Relaxed point defects in AlTaO4 (Pbcn)

Each is one defect in a periodic cell, named by the atoms that it adds and removes. Nearby atoms may have rearranged, and its site needn't be the most stable one. Unless it was free, the lattice is the bulk crystal's, which may come from another functional.

One interstitial F atom (Al16FO64Ta16, charge -1), loosely relaxed in r2SCAN:
97
Lattice="0 0 -9.5177 8.9455 0 -4.7589 0 -11.2864 0" pbc="T T T"
Al 8.94 -10.542 -13.067
Ta 6.71 -1.884 -13.071
O 7.722 -6.242 -12.369
O 7.734 -3.511 -12.309
O 7.954 -9.147 -12.222
O 7.903 -0.631 -12.248
O 5.464 -10.695 -11.512
O 5.769 -7.738 -11.493
O 5.684 -4.973 -11.548
O 5.483 -2.117 -11.498
Ta 6.691 -9.432 -10.671
Al 6.777 -6.337 -10.725
Ta 4.486 -3.755 -10.698
Al 4.437 -0.735 -10.709
F 8.582 -6.751 -10.307
O 3.342 -10.681 -9.884
O 7.899 -10.711 -9.864
O 3.219 -7.743 -9.902
O 3.28 -4.993 -9.868
O 7.657 -4.781 -9.878
O 3.438 -2.112 -9.911
O 7.936 -2.09 -9.896
O 7.375 -8.206 -9.449
O 5.278 -9.239 -9.163
O 1.194 -6.273 -9.153
O 5.701 -6.266 -9.18
O 0.984 -9.175 -9.135
O 1.221 -3.533 -9.11
O 5.645 -3.492 -9.095
O 1.023 -0.647 -9.134
O 5.469 -0.65 -9.143
Ta 4.501 -7.558 -8.369
Ta 8.939 -7.518 -8.419
Al 4.396 -10.577 -8.322
Al 8.942 -10.548 -8.32
Ta 0.005 -7.53 -8.334
Al 2.246 -4.926 -8.315
Al 6.694 -4.871 -8.321
Ta 2.224 -1.903 -8.346
Ta 6.705 -1.867 -8.339
O 3.449 -9.183 -7.508
O 3.309 -6.293 -7.502
O 7.773 -6.245 -7.536
O 3.244 -3.525 -7.524
O 7.708 -3.495 -7.513
O 3.412 -0.656 -7.482
O 7.9 -0.639 -7.483
O 8.006 -9.214 -7.402
O 1.042 -10.638 -6.763
O 5.5 -10.639 -6.774
O 1.327 -7.775 -6.812
O 5.727 -7.762 -6.779
O 1.219 -5.002 -6.752
O 5.674 -4.995 -6.78
O 1.009 -2.09 -6.737
O 5.485 -2.089 -6.742
Ta 2.25 -9.377 -5.958
Ta 6.723 -9.4 -5.962
Al 6.726 -6.378 -5.975
Ta 0.016 -3.716 -5.96
Ta 4.485 -3.726 -5.965
Al 2.275 -6.372 -5.923
Al 0.002 -0.721 -5.937
Al 4.471 -0.722 -5.937
Al 8.939 -0.723 -5.934
O 7.741 -4.983 -5.158
O 7.892 -10.656 -5.084
O 3.441 -10.638 -5.109
O 3.289 -7.766 -5.131
O 7.723 -7.746 -5.141
O 3.318 -4.975 -5.118
O 3.461 -2.107 -5.148
O 7.938 -2.104 -5.137
O 0.991 -9.16 -4.383
O 5.666 -6.278 -4.422
O 1.242 -3.53 -4.365
O 5.701 -3.512 -4.379
O 1.045 -0.636 -4.385
O 5.51 -0.647 -4.389
O 5.503 -9.178 -4.335
O 1.384 -6.286 -4.274
Al 4.475 -10.554 -3.555
Ta 4.511 -7.536 -3.557
Al 6.701 -4.887 -3.604
Ta 2.23 -1.899 -3.574
Al 2.296 -4.903 -3.544
O 3.473 -9.17 -2.753
O 3.265 -3.518 -2.757
O 3.419 -0.657 -2.753
O 3.358 -6.276 -2.689
O 1.047 -10.66 -2.014
O 1.217 -7.74 -2.005
O 1.226 -4.971 -1.995
O 1.008 -2.103 -1.983
Ta 2.212 -9.372 -1.207
Al 2.23 -6.375 -1.197
Ta 0.001 -3.735 -1.199

One interstitial F atom (Al16FO64Ta16, charge +3), loosely relaxed in r2SCAN:
97
Lattice="0 0 -9.5177 8.9455 0 -4.7589 0 -11.2864 0" pbc="T T T"
Al 6.722 -4.943 -13.06
O 7.963 -0.611 -12.573
O 7.96 -9.193 -12.235
O 7.759 -6.255 -12.21
O 7.684 -3.48 -12.249
O 5.558 -10.631 -11.512
O 5.715 -7.71 -11.477
O 5.672 -4.993 -11.52
O 5.345 -2.177 -11.534
O 7.149 -0.577 -11.498
Ta 2.309 -9.351 -10.653
Ta 6.68 -9.119 -10.714
Al 2.265 -6.346 -10.688
Al 6.73 -6.275 -10.655
Ta 4.496 -3.765 -10.655
Al 4.458 -0.757 -10.67
O 3.482 -10.635 -9.859
O 3.293 -7.72 -9.88
O 7.739 -7.713 -9.879
O 3.256 -4.988 -9.853
O 3.439 -2.103 -9.884
O 7.999 -1.992 -9.9
O 7.755 -4.947 -9.845
F 7.986 -10.54 -9.733
O 5.555 -0.639 -9.162
O 5.517 -9.165 -9.12
O 1.086 -9.088 -9.086
O 1.197 -6.254 -9.144
O 5.678 -6.248 -9.124
O 1.205 -3.498 -9.105
O 5.712 -3.482 -9.112
O 1.041 -0.589 -9.124
Al 0.128 -10.417 -8.358
Ta 2.25 -1.853 -8.359
Al 4.514 -10.534 -8.307
Ta 0.011 -7.473 -8.325
Ta 4.472 -7.491 -8.279
Al 2.213 -4.886 -8.327
Al 6.717 -4.871 -8.29
Ta 6.705 -1.856 -8.221
O 3.474 -9.154 -7.507
O 7.967 -9.137 -7.492
O 3.269 -6.251 -7.477
O 7.755 -6.252 -7.476
O 3.228 -3.508 -7.531
O 7.729 -3.483 -7.528
O 3.434 -0.625 -7.493
O 7.935 -0.587 -7.481
O 1.182 -4.973 -6.771
O 0.997 -2.074 -6.754
O 0.993 -10.647 -6.713
O 5.529 -10.636 -6.747
O 1.218 -7.74 -6.728
O 5.711 -7.737 -6.725
O 5.667 -4.967 -6.749
O 5.479 -2.083 -6.709
Ta 4.39 -3.75 -6.001
Ta 2.241 -9.352 -5.944
Ta 6.71 -9.368 -5.931
Al 2.201 -6.347 -5.942
Al 6.719 -6.349 -5.93
Ta 0.012 -3.735 -5.934
Al 4.448 -0.707 -5.929
Al 8.937 -0.721 -5.906
Al 0.271 -0.758 -5.781
O 7.901 -2.109 -5.155
O 3.429 -10.605 -5.118
O 7.946 -10.584 -5.094
O 3.246 -7.727 -5.145
O 7.735 -7.734 -5.107
O 3.256 -4.985 -5.109
O 7.747 -4.98 -5.091
O 3.466 -2.101 -5.12
O 1.192 -6.26 -4.384
O 5.681 -6.278 -4.374
O 5.663 -3.57 -4.368
O 1.212 -3.484 -4.374
O 5.505 -0.625 -4.356
O 5.496 -9.151 -4.343
O 1.038 -9.136 -4.335
O 1.114 -0.567 -4.259
Ta 6.546 -2.064 -3.658
Al 4.469 -10.534 -3.58
Ta 4.433 -7.505 -3.631
Al 2.217 -4.897 -3.552
Ta 0.043 -7.497 -3.479
Ta 2.298 -1.92 -3.466
Al 0.11 -10.486 -3.426
O 3.533 -9.159 -2.724
O 3.287 -6.276 -2.733
O 3.22 -3.538 -2.742
O 3.451 -0.6 -2.713
O 1.264 -7.733 -1.962
O 1.187 -4.994 -2.003
O 1.087 -10.603 -1.908
O 1.015 -2.09 -1.945
Ta 0.011 -3.738 -1.162

One interstitial F atom (Al16FO64Ta16, atomic moments summing to 0.9 μB), loosely relaxed in r2SCAN:
97
Lattice="0 0 -9.5177 8.9455 0 -4.7589 0 -11.2864 0" pbc="T T T"
Al 8.938 -10.54 -13.132
O 7.945 -9.17 -12.288
O 7.723 -3.533 -12.307
O 7.925 -0.66 -12.335
O 7.765 -6.27 -12.246
O 5.523 -10.649 -11.559
O 5.726 -7.76 -11.528
O 5.687 -4.996 -11.542
O 5.492 -2.104 -11.524
Ta 6.715 -9.416 -10.718
Al 6.715 -6.381 -10.71
Al 2.306 -6.344 -10.717
Ta 4.496 -3.737 -10.74
Al 4.471 -0.72 -10.725
O 7.932 -10.727 -10.031
O 7.935 -2.134 -9.958
O 3.405 -10.628 -9.916
O 3.263 -7.75 -9.912
O 3.301 -4.984 -9.886
O 7.755 -5.01 -9.903
O 3.473 -2.108 -9.934
O 7.713 -7.778 -9.847
O 5.414 -9.169 -9.188
O 0.982 -9.141 -9.179
O 1.214 -6.291 -9.174
O 5.67 -6.284 -9.169
O 1.232 -3.539 -9.155
O 5.703 -3.544 -9.152
O 1.046 -0.63 -9.192
O 5.509 -0.627 -9.17
Ta 4.475 -7.542 -8.36
Ta 2.234 -1.902 -8.378
Ta 6.698 -1.917 -8.374
Al 4.44 -10.554 -8.347
Ta 0.033 -7.517 -8.293
Al 2.246 -4.907 -8.341
Al 6.714 -4.905 -8.349
F 7.388 -9.865 -7.958
O 3.253 -3.528 -7.551
O 7.726 -3.532 -7.551
O 3.428 -9.171 -7.519
O 3.279 -6.291 -7.515
O 7.757 -6.207 -7.526
O 7.963 -0.789 -7.539
O 3.413 -0.656 -7.529
O 5.434 -10.655 -6.763
O 1.058 -10.632 -6.82
O 5.708 -7.761 -6.78
O 1.209 -5.008 -6.79
O 5.664 -4.995 -6.799
O 1.018 -2.135 -6.798
O 5.481 -2.112 -6.78
O 8.259 -8.516 -6.734
O 1.22 -7.74 -6.713
Ta 6.666 -9.404 -5.959
Al 2.265 -6.363 -5.956
Al 6.697 -6.35 -5.977
Ta 0.002 -3.757 -5.968
Ta 4.477 -3.735 -5.978
Al 0.018 -0.775 -6.038
Al 4.454 -0.737 -5.972
Ta 2.232 -9.397 -5.95
O 7.879 -10.673 -5.161
O 3.465 -2.114 -5.17
O 7.946 -2.129 -5.173
O 3.402 -10.644 -5.117
O 3.231 -7.759 -5.132
O 3.286 -4.991 -5.147
O 7.752 -4.987 -5.138
O 7.635 -7.662 -5.006
O 1.059 -0.684 -4.472
O 5.496 -9.184 -4.389
O 5.656 -6.267 -4.415
O 1.224 -6.236 -4.385
O 1.235 -3.528 -4.393
O 5.702 -3.533 -4.391
O 5.5 -0.654 -4.414
O 0.905 -9.186 -4.339
Al 0.003 -10.689 -3.674
Al 4.482 -10.56 -3.591
Ta 0.041 -7.472 -3.576
Ta 4.491 -7.529 -3.569
Al 2.27 -4.888 -3.583
Al 6.719 -4.914 -3.583
Ta 2.249 -1.904 -3.581
Ta 6.713 -1.905 -3.609
O 3.49 -9.186 -2.794
O 3.36 -6.223 -2.76
O 3.272 -3.516 -2.796
O 3.433 -0.64 -2.762
O 0.986 -10.624 -2.079
O 1.44 -7.685 -2.082
O 1.237 -4.987 -2.028
O 1.048 -2.118 -2.002
Ta 2.215 -9.367 -1.253
Ta 0.001 -3.758 -1.225
Al 0.002 -0.747 -1.212

One interstitial F atom (Al16FO64Ta16, charge +2, atomic moments summing to 0.9 μB), loosely relaxed in r2SCAN:
97
Lattice="0 0 -9.5177 8.9455 0 -4.7589 0 -11.2864 0" pbc="T T T"
Al 8.83 -10.654 -13.021
Ta 8.845 -7.479 -13.025
O 7.906 -9.173 -12.279
O 7.68 -3.538 -12.271
O 7.71 -6.262 -12.225
O 7.841 -0.681 -12.213
O 5.48 -10.641 -11.538
O 5.676 -7.755 -11.525
O 5.624 -5.012 -11.517
O 5.438 -2.118 -11.508
Ta 6.661 -9.402 -10.708
Al 6.65 -6.359 -10.671
Ta 8.919 -3.764 -10.708
Ta 4.433 -3.737 -10.699
Al 8.905 -0.772 -10.678
Al 4.435 -0.749 -10.711
O 3.543 -7.528 -10.183
O 3.395 -10.633 -9.894
O 7.858 -10.641 -9.875
O 7.697 -7.755 -9.892
O 3.213 -4.99 -9.9
O 7.721 -5.007 -9.867
O 3.418 -2.111 -9.905
O 7.9 -2.136 -9.89
O 2.757 -8.218 -9.229
O 1.174 -6.326 -9.174
O 5.483 -0.646 -9.166
F 0.839 -9.326 -9.113
O 5.425 -9.145 -9.121
O 5.679 -6.283 -9.097
O 1.19 -3.549 -9.125
O 5.659 -3.541 -9.123
O 0.988 -0.653 -9.13
Al 4.455 -10.596 -8.341
Al 8.871 -10.586 -8.322
Ta 8.892 -7.541 -8.341
Al 2.206 -4.922 -8.327
Al 6.697 -4.895 -8.307
Ta 2.197 -1.911 -8.322
Ta 6.671 -1.911 -8.332
Ta 4.567 -7.521 -8.178
O 7.908 -9.176 -7.497
O 3.27 -6.291 -7.506
O 7.756 -6.294 -7.469
O 3.214 -3.549 -7.526
O 7.688 -3.527 -7.512
O 3.405 -0.661 -7.51
O 7.861 -0.652 -7.484
O 3.529 -9.255 -7.406
O 0.992 -10.654 -6.764
O 5.499 -10.654 -6.774
O 1.227 -7.822 -6.796
O 1.155 -5.047 -6.783
O 5.449 -2.127 -6.754
O 5.71 -7.733 -6.684
O 5.666 -5.013 -6.75
O 0.975 -2.127 -6.744
Al 2.211 -6.399 -5.959
Ta 4.44 -3.758 -5.967
Al 4.438 -0.767 -5.958
Ta 2.166 -9.441 -5.873
Ta 6.706 -9.442 -5.918
Al 6.746 -6.353 -5.916
Ta 8.91 -3.73 -5.94
Al 8.905 -0.773 -5.931
O 3.22 -7.783 -5.156
O 3.409 -10.68 -5.126
O 7.861 -10.689 -5.09
O 7.728 -7.774 -5.106
O 3.248 -5.024 -5.144
O 7.743 -5.005 -5.085
O 3.429 -2.128 -5.145
O 7.898 -2.13 -5.135
O 5.465 -9.177 -4.377
O 1.168 -6.325 -4.403
O 5.667 -6.276 -4.391
O 1.197 -3.536 -4.389
O 5.658 -3.538 -4.364
O 5.49 -0.661 -4.407
O 0.997 -0.648 -4.38
O 0.979 -9.2 -4.315
Al 4.485 -10.596 -3.601
Ta 4.473 -7.506 -3.614
Al 2.207 -4.898 -3.61
Al 6.66 -4.882 -3.553
Ta 2.213 -1.912 -3.572
Ta 6.654 -1.932 -3.563
O 3.443 -9.225 -2.843
O 3.239 -6.284 -2.79
O 3.213 -3.536 -2.773
O 3.398 -0.636 -2.747
O 1.14 -4.984 -2.066
O 0.988 -10.678 -2.002
O 0.982 -2.118 -1.984
O 1.252 -7.798 -1.92
Ta 2.257 -9.465 -1.399
Al 2.139 -6.275 -1.264

One interstitial F atom (Al32FO128Ta32, charge +1), loosely relaxed in r2SCAN:
193
Lattice="-8.9455 0 -9.5177 -8.9455 0 9.5177 -8.9455 11.2864 0" pbc="T T T"
Al -9.042 0.652 -8.277
Ta -15.656 9.387 -8.329
O -9.95 2.129 -7.536
O -14.614 4.995 -7.504
O -14.642 7.757 -7.526
O -18.965 10.611 -7.466
O -7.924 0.641 -6.776
O -12.181 3.549 -6.752
O -12.22 6.295 -6.776
O -16.883 9.174 -6.75
Al -15.657 4.903 -5.953
Ta -17.89 7.538 -5.959
Ta -11.184 1.904 -5.946
Al -11.189 4.93 -5.94
Ta -13.421 7.548 -5.946
Al -17.896 10.54 -5.928
O -10.169 3.55 -5.154
O -5.522 0.598 -5.082
O -9.991 0.652 -5.123
O -14.633 3.53 -5.145
O -14.621 6.291 -5.148
O -10.139 6.297 -5.124
O -18.902 9.165 -5.137
O -14.423 9.171 -5.142
O -12.399 2.128 -4.381
O -7.946 2.121 -4.352
O -16.699 4.988 -4.394
O -12.219 5.032 -4.402
O -16.666 7.774 -4.385
O -12.187 7.759 -4.364
O -21.309 10.632 -4.412
O -16.857 10.651 -4.389
Al -13.368 0.703 -3.608
Al -8.951 0.736 -3.566
Al -4.469 0.725 -3.558
Ta -13.395 3.794 -3.599
Ta -8.94 3.754 -3.568
Al -15.665 6.409 -3.613
Al -11.164 6.393 -3.556
Ta -20.119 9.379 -3.566
Ta -15.652 9.403 -3.564
Ta -11.173 9.389 -3.567
O -14.406 2.07 -2.834
O -9.964 2.111 -2.766
O -5.476 2.111 -2.761
O -14.626 5.043 -2.814
O -19.124 7.755 -2.76
O -14.644 7.769 -2.783
O -10.164 7.76 -2.759
O -23.398 10.648 -2.758
O -19.073 4.985 -2.731
O -10.141 5.003 -2.742
O -18.934 10.645 -2.742
O -14.455 10.642 -2.728
O -16.724 6.329 -2.062
O -12.374 0.645 -2.025
O -3.428 0.645 -2.007
O -7.909 0.65 -2.011
O -12.178 3.532 -2.031
O -7.72 3.533 -1.987
O -12.223 6.281 -2.011
O -7.746 6.282 -2.019
O -21.356 9.172 -1.997
O -16.881 9.184 -1.991
O -12.401 9.184 -1.985
O -16.623 3.508 -1.941
Ta -15.566 1.858 -1.363
Al -15.718 5.029 -1.262
Ta -11.172 1.898 -1.204
Ta -6.709 1.896 -1.187
Al -20.12 4.908 -1.184
Al -11.185 4.913 -1.181
Al -6.707 4.911 -1.189
Ta -22.367 7.537 -1.195
Ta -8.938 7.532 -1.183
Ta -17.91 7.572 -1.173
Ta -13.417 7.556 -1.208
Al -22.361 10.541 -1.197
Al -17.889 10.564 -1.188
Al -13.42 10.557 -1.18
O -14.362 3.861 -0.72
O -14.463 0.614 -0.382
O -1.065 0.62 -0.351
O -9.99 0.652 -0.359
O -5.51 0.651 -0.36
O -19.086 3.527 -0.361
O -10.178 3.523 -0.382
O -5.695 3.532 -0.387
O -19.088 6.291 -0.358
O -10.136 6.282 -0.359
O -5.667 6.285 -0.363
O -14.651 6.359 -0.387
O -23.38 9.168 -0.391
O -18.906 9.187 -0.389
O -14.429 9.182 -0.385
O -9.961 9.161 -0.38
O -15.051 3.027 0.254
O -16.697 4.999 0.336
F -17.02 1.969 0.397
O -12.452 2.125 0.376
O -7.935 2.111 0.394
O -3.455 2.114 0.393
O -21.156 5.002 0.37
O -12.192 4.995 0.397
O -7.747 4.997 0.368
O -12.197 7.743 0.39
O -7.718 7.75 0.391
O -21.144 7.772 0.384
O -16.679 7.76 0.394
O -25.82 10.639 0.386
O -21.323 10.646 0.359
O -16.852 10.646 0.369
O -12.382 10.64 0.373
Al -13.422 0.708 1.195
Al -8.944 0.733 1.195
Al -4.471 0.735 1.194
Ta -8.941 3.747 1.191
Ta -17.938 3.818 1.238
Ta -4.472 3.752 1.188
Al -20.155 6.41 1.179
Al -15.649 6.382 1.189
Al -11.176 6.362 1.199
Al -6.706 6.376 1.192
Ta -20.13 9.401 1.203
Ta -15.65 9.39 1.188
Ta -11.208 9.36 1.18
Ta -13.364 3.728 1.26
O -9.964 2.11 2.004
O -5.477 2.116 1.995
O -19.085 5.044 2.025
O -14.601 5.006 1.999
O -10.125 4.992 2.035
O -10.173 7.745 1.995
O -19.118 7.763 1.988
O -14.647 7.756 1.997
O -23.398 10.626 2.022
O -18.921 10.643 2.02
O -14.457 10.644 2.014
O -14.346 2.021 2.166
O -12.344 0.61 2.748
O -3.426 0.65 2.743
O -16.655 3.503 2.721
O -16.7 6.268 2.735
O -7.748 6.28 2.745
O -7.903 0.645 2.752
O -12.18 3.541 2.791
O -7.716 3.52 2.772
O -12.213 6.281 2.759
O -21.348 9.175 2.772
O -16.875 9.173 2.771
O -12.414 9.163 2.764
Ta -15.646 1.855 3.601
Ta -11.173 1.861 3.582
Ta -6.697 1.89 3.566
Al -15.648 4.896 3.557
Al -11.159 4.921 3.589
Ta -17.883 7.543 3.565
Ta -13.417 7.531 3.574
Al -22.36 10.547 3.582
Al -17.877 10.546 3.573
Al -13.414 10.541 3.559
O -9.975 0.635 4.405
O -5.497 0.638 4.381
O -14.654 3.526 4.382
O -10.159 3.523 4.387
O -14.615 6.273 4.389
O -10.132 6.287 4.411
O -18.894 9.174 4.374
O -14.427 9.169 4.374
O -12.405 2.104 5.143
O -16.696 4.992 5.11
O -12.21 4.989 5.135
O -16.663 7.748 5.142
O -21.314 10.641 5.133
O -16.844 10.642 5.133
O -7.915 2.102 5.174
O -12.195 7.747 5.15
Ta -13.421 3.743 5.949
Ta -8.954 3.736 5.934
Al -15.654 6.366 5.942
Ta -15.649 9.38 5.95
Al -8.943 0.721 5.953
Al -11.18 6.373 5.957
O -14.643 7.747 6.747
O -9.933 2.105 6.771
O -14.611 4.996 6.774
O -18.921 10.642 6.782
O -7.901 0.629 7.529
O -12.178 3.524 7.534
O -12.217 6.281 7.51
O -16.874 9.173 7.533
Ta -11.189 1.893 8.334
Al -17.901 10.533 8.346
